Relaxed structures from a DFT study of Mg on Hf's site in a stack of orthorhombic Hf0.5Zr0.5O2 between TiN(111) electrodes with 5.6 more O per nm²

They can include metastable forms and reference structures, such as a clean host or a free molecule. Learned potentials proposed many of the starting structures, and made any amorphous part.

A periodic cell (Hf35MgN60O162Ti80Zr36), relaxed in r2SCAN:
374
Lattice="15.1531 0 0 0 10.5307 0 -0.4786 1.3889 25.1728" pbc="T T T"
Ti 1.713 2.508 0.03
Ti 7.692 2.542 0.013
Ti 4.666 2.579 0.016
Ti 9.17 5.102 0.032
Ti 12.281 5.265 0.014
Ti 1.689 7.788 0.042
Ti 7.728 7.818 0.005
Ti 10.726 7.836 0.027
Ti 4.649 7.854 0.01
Ti 3.166 10.384 0.047
Ti 9.185 10.362 0.038
Ti 3.203 5.141 0.069
N 12.243 3.474 1.002
N 1.661 0.787 1.133
N 4.679 0.804 1.121
N 7.691 0.793 1.129
N 10.713 0.792 1.1
N 13.77 0.857 1.054
N 6.188 3.449 1.116
N 0.177 3.452 1.078
N 1.646 6.045 1.12
N 10.737 6.036 1.073
N 4.684 6.088 1.141
N 7.693 6.062 1.125
N 13.775 6.105 1.11
N 0.128 8.72 1.077
N 6.196 8.712 1.109
N 12.264 8.738 1.087
N 3.184 3.415 1.166
N 9.185 3.393 1.165
N 3.169 8.678 1.169
N 9.215 8.661 1.161
Ti 13.781 4.334 2.246
Ti 0.116 1.682 2.282
Ti 3.158 1.677 2.309
Ti 6.188 1.688 2.309
Ti 9.218 1.672 2.302
Ti 12.271 1.714 2.255
Ti 1.656 4.314 2.294
Ti 4.694 4.309 2.33
Ti 7.689 4.298 2.328
Ti 10.722 4.299 2.274
Ti 9.221 6.947 2.304
Ti 0.112 6.955 2.293
Ti 3.185 6.958 2.325
Ti 6.188 6.953 2.305
Ti 12.269 6.974 2.297
Ti 1.657 9.584 2.295
Ti 4.682 9.57 2.32
Ti 7.704 9.566 2.328
Ti 10.726 9.581 2.292
Ti 13.767 9.619 2.269
N 1.641 2.565 3.537
N 10.741 2.568 3.529
N 13.769 2.582 3.509
N 0.125 5.205 3.526
N 12.255 5.209 3.513
N 1.637 7.83 3.538
N 10.745 7.835 3.541
N 13.771 7.85 3.523
N 0.124 10.474 3.53
N 12.257 10.487 3.515
N 4.681 2.547 3.567
N 7.703 2.542 3.571
N 3.165 5.195 3.558
N 6.19 5.179 3.57
N 9.216 5.182 3.551
N 4.686 7.821 3.574
N 7.708 7.813 3.571
N 6.192 10.442 3.567
N 9.214 10.449 3.56
N 3.167 10.459 3.557
Ti 1.633 0.822 4.789
Ti 4.69 0.793 4.817
Ti 7.692 0.781 4.817
Ti 10.738 0.824 4.788
Ti 13.765 0.821 4.772
Ti 3.157 3.438 4.8
Ti 6.193 3.4 4.829
Ti 9.226 3.443 4.803
Ti 0.125 3.457 4.763
Ti 12.265 3.463 4.758
Ti 1.634 6.084 4.79
Ti 4.687 6.059 4.812
Ti 7.695 6.055 4.813
Ti 10.727 6.084 4.781
Ti 13.768 6.084 4.781
Ti 0.125 8.722 4.772
Ti 3.154 8.704 4.8
Ti 6.199 8.669 4.833
Ti 9.222 8.702 4.811
Ti 12.273 8.729 4.772
N 12.256 1.731 5.95
N 1.635 4.338 5.948
N 12.259 6.992 5.947
N 6.181 1.628 6.034
N 0.132 1.695 5.977
N 3.16 1.708 5.96
N 9.234 1.685 5.974
N 4.662 4.297 5.993
N 7.707 4.268 6.022
N 13.762 4.337 5.962
N 10.739 4.352 5.957
N 6.182 6.897 6.028
N 9.238 6.947 5.976
N 0.133 6.963 5.975
N 3.16 6.977 5.966
N 7.724 9.534 6.049
N 1.638 9.608 5.954
N 4.666 9.562 5.992
N 10.74 9.627 5.953
N 13.756 9.611 5.972
Ti 3.129 5.235 7.049
Ti 12.212 5.242 7.026
Ti 10.767 7.889 7.04
Ti 7.714 2.477 7.108
Ti 1.677 2.602 7.05
Ti 4.652 2.567 7.098
Ti 10.75 2.607 7.07
Ti 13.768 2.595 7.055
Ti 6.186 5.116 7.109
Ti 0.136 5.203 7.067
Ti 9.224 5.211 7.087
Ti 7.712 7.723 7.119
Ti 4.663 7.839 7.098
Ti 1.669 7.867 7.055
Ti 13.775 7.864 7.063
Ti 6.191 10.371 7.12
Ti 0.132 10.46 7.068
Ti 3.138 10.502 7.051
Ti 9.266 10.516 7.109
Ti 12.192 10.531 7.059
O 1.612 0.872 8.319
O 10.74 0.918 8.257
O 3.157 3.512 8.285
O 12.331 3.566 8.276
O 1.613 6.137 8.324
O 10.744 6.174 8.269
O 3.156 8.777 8.283
O 12.31 8.81 8.301
O 9.24 3.423 8.366
O 4.559 0.646 8.523
O 7.584 0.641 8.518
O 13.949 0.81 8.523
O 6.309 3.232 8.499
O -0.021 3.426 8.507
O 4.556 5.916 8.517
O 7.539 5.913 8.493
O 13.967 6.072 8.526
O 6.302 8.507 8.483
O 9.334 8.553 8.502
O -0.017 8.695 8.512
Hf 0.476 1.782 9.796
Hf 13.429 4.386 9.806
Hf 0.454 7.042 9.795
Hf 13.42 9.704 9.826
Hf 5.866 1.56 9.891
Hf 8.102 4.141 9.919
Hf 5.89 6.818 9.873
Hf 8.111 9.514 9.922
Mg 10.644 1.841 10.039
Hf 3.313 4.583 10.034
Hf 10.593 7.171 10.044
Hf 3.318 9.835 10.036
O 1.852 3.173 10.649
O 12.081 5.769 10.608
O 9.256 5.724 10.717
O 1.845 8.436 10.651
O 12.1 11.034 10.722
O 4.611 3.131 10.782
O 12.024 3.226 10.837
O 4.618 8.398 10.787
O 12.028 8.479 10.82
O 1.921 0.627 10.862
O 7.233 2.56 10.931
O 6.67 5.179 10.874
O 1.905 5.891 10.864
O 7.25 7.84 10.911
O 6.647 10.446 10.884
O 9.31 10.999 10.865
O 14.525 3.176 11.134
O 14.506 8.447 11.144
O 14.598 11.072 11.131
O 14.568 5.815 11.157
O 9.471 8.58 11.213
O 4.439 0.67 11.266
O 9.505 3.271 11.258
O 4.449 5.936 11.252
Zr 13.021 1.896 12.122
Zr 3.081 2.11 12.095
Zr 10.872 4.626 12.066
Zr 3.088 7.374 12.093
Zr 10.858 10.003 12.1
Zr 0.902 4.546 12.178
Zr 13.047 7.175 12.165
Zr 0.911 9.814 12.172
O 10.673 6.762 12.277
Zr 8.518 1.678 12.41
Zr 5.494 4.328 12.417
Zr 8.467 6.987 12.408
Zr 5.471 9.609 12.438
O 1.662 3.059 13.442
O 11.842 3.179 13.407
O 12.427 5.609 13.372
O 7.084 5.746 13.406
O 2.137 5.843 13.435
O 1.661 8.327 13.445
O 6.896 8.367 13.422
O 11.913 8.498 13.426
O 7.038 10.997 13.42
O 12.334 10.955 13.437
O 2.12 11.105 13.443
O 6.881 3.116 13.456
O 4.326 2.66 13.697
O 4.335 7.93 13.699
O 9.68 5.162 13.777
O 9.641 10.481 13.762
O 14.213 2.43 13.885
O -0.172 5.05 13.943
O 14.217 7.686 13.881
O -0.214 10.333 13.903
O 9.206 2.542 14.143
O 4.72 5.235 14.088
O 9.196 7.82 14.131
O 4.696 10.507 14.111
Hf 10.918 1.573 14.601
Hf 10.94 6.838 14.553
Hf 0.718 1.557 14.705
Hf 5.85 1.624 14.716
Hf 3.036 4.233 14.657
Hf 8.115 4.23 14.724
Hf 13.267 4.163 14.665
Hf 0.733 6.821 14.704
Hf 5.857 6.878 14.714
Hf 3.023 9.498 14.671
Hf 8.097 9.515 14.718
Hf 13.254 9.472 14.688
O 12.208 5.598 15.849
O 11.863 2.958 15.905
O 11.848 8.219 15.9
O 12.209 10.848 15.936
O 1.758 2.946 15.959
O 6.783 2.995 16.006
O 2.111 5.584 15.972
O 7.142 5.628 15.963
O 1.761 8.21 15.969
O 6.79 8.264 15.99
O 2.096 10.846 15.986
O 7.145 10.903 15.97
O 9.845 6.34 16.349
O 9.845 1.071 16.421
O 4.121 3.705 16.411
O 14.254 8.945 16.448
O 4.122 8.971 16.416
O -0.287 1.032 16.464
O 4.793 1.122 16.509
O 9.136 3.742 16.501
O 14.235 3.675 16.466
O -0.272 6.305 16.46
O 4.796 6.387 16.49
O 9.136 9.02 16.494
Zr 8.206 1.948 17.241
Zr 13.194 1.92 17.212
Zr 10.844 4.586 17.152
Zr 8.229 7.205 17.233
Zr 13.209 7.205 17.176
Zr 10.821 9.843 17.215
Zr 3.124 1.952 17.278
Zr 0.736 4.562 17.257
Zr 5.759 4.586 17.262
Zr 3.133 7.213 17.271
Zr 0.731 9.834 17.29
Zr 5.762 9.853 17.254
O 12.205 5.844 18.414
O 11.827 3.209 18.463
O 7.146 5.896 18.523
O 11.854 8.473 18.467
O 7.151 11.148 18.528
O 12.198 11.116 18.531
O 1.759 3.256 18.574
O 6.807 3.268 18.581
O 2.093 5.881 18.565
O 1.777 8.522 18.581
O 6.794 8.526 18.58
O 2.083 11.16 18.584
O 14.25 2.526 18.947
O 9.801 5.19 18.885
O 14.252 7.834 18.936
O 9.188 2.538 19.001
O 4.15 2.587 19.028
O -0.304 5.186 18.983
O 4.724 5.204 18.996
O 4.16 7.848 19.02
O 9.208 7.821 18.968
O -0.295 10.441 19.038
O 9.81 10.436 18.984
O 4.731 10.471 18.996
Hf 13.163 4.265 19.691
Hf 10.898 6.899 19.711
Hf 0.705 1.669 19.815
Hf 5.823 1.668 19.767
Hf 10.849 1.654 19.764
Hf 3.091 4.296 19.834
Hf 8.213 4.303 19.783
Hf 0.701 6.923 19.765
Hf 5.825 6.929 19.772
Hf 8.175 9.538 19.794
Hf 13.17 9.519 19.755
Hf 3.13 9.553 19.833
O 12.182 5.606 20.932
O 11.837 2.981 21.037
O 11.816 8.252 21.03
O 7.112 5.583 21.077
O 7.119 10.859 21.077
O 12.203 10.928 21.135
O 1.699 2.984 21.168
O 6.76 2.988 21.186
O 2.078 5.629 21.168
O 6.799 8.221 21.203
O 1.684 8.256 21.177
O 2.125 10.877 21.174
O 9.716 6.257 21.288
O 9.221 3.632 21.448
O 14.204 3.642 21.351
O -0.341 6.349 21.412
O 4.737 6.294 21.419
O 14.16 8.969 21.429
O 9.744 11.531 21.409
O 4.757 11.565 21.428
O 4.119 3.653 21.547
O 9.212 8.889 21.478
O -0.308 11.552 21.526
O 4.131 8.887 21.551
Zr 8.2 1.935 22.236
Zr 10.818 9.816 22.224
Zr 3.153 1.932 22.264
Zr 13.266 2.059 22.331
Zr 10.844 4.68 22.283
Zr 3.137 7.122 22.305
Zr 8.227 7.097 22.281
Zr 0.603 9.802 22.261
Zr 0.465 4.697 22.358
Zr 5.695 4.682 22.381
Zr 5.695 9.926 22.384
Zr 13.261 7.243 22.497
O 11.708 6.255 23.313
O 14.055 5.476 23.609
O 11.826 3.196 23.733
O 11.829 8.767 23.734
O -0.304 3.017 23.828
O 9.551 5.325 23.788
O 7.009 5.826 23.76
O -0.276 8.396 23.819
O 7.162 11.017 23.78
O 5.705 3.199 23.907
O 1.433 5.699 23.92
O 4.206 5.719 23.863
O 5.703 8.483 23.927
O 1.205 10.907 23.933
O 4.206 10.968 23.863
O 13.299 11.159 23.886
O 8.641 2.863 23.997
O 2.714 2.975 23.977
O 8.701 8.197 23.982
O 2.699 8.278 23.966
O 10.21 10.9 23.96
Ti 13.373 4.008 25.078
Ti -0.36 6.623 25.103
Ti 13.293 9.237 25.107
Ti -0.31 11.892 25.145
Ti 10.164 3.923 25.166
Ti 5.675 6.602 25.169
Ti 5.703 11.861 25.158
Ti 11.758 11.881 25.151
